Relaxed crystal structures

NiAsO3 (P21/c), relaxed in r2SCAN+U:
{"group": "P2_1/n", "cell": {"a": 10.16, "b": 8.619, "c": 5.869, "beta": 110.97}, "sites": [["Ni", "4e", 0.0106, 0.0876, 0.2544], ["Ni", "4e", -0.0183, 0.7294, 0.224], ["As", "4e", 0.2408, 0.3294, 0.3827], ["As", "4e", 0.1927, 0.5849, 0.6796], ["O", "4e", 0.1246, 0.0927, 0.6795], ["O", "4e", 0.1051, 0.8999, 0.1624], ["O", "4e", 0.1136, 0.248, 0.1348], ["O", "4e", 0.0907, 0.7457, 0.5965], ["O", "4e", 0.1397, 0.4557, 0.8335], ["O", "4e", 0.1646, 0.5244, 0.3814]]}
